Relaxed crystal structures

MnTe2 (Pnnm), relaxed in r2SCAN+rVV10:
{"group": "Pnnm", "cell": {"a": 5.708, "b": 6.914, "c": 4.207}, "sites": [["Mn", "2a", 0, 0, 0], ["Te", "4g", 0.1947, 0.3769, 0]]}

Mn2PoTe (P-6m2), relaxed in r2SCAN+rVV10:
{"group": "P-6m2", "cell": {"a": 4.179, "c": 6.658}, "sites": [["Mn", "2g", 0, 0, 0.2409], ["Te", "1c", "1/3", "2/3", 0], ["Po", "1f", "2/3", "1/3", 0.5]]}
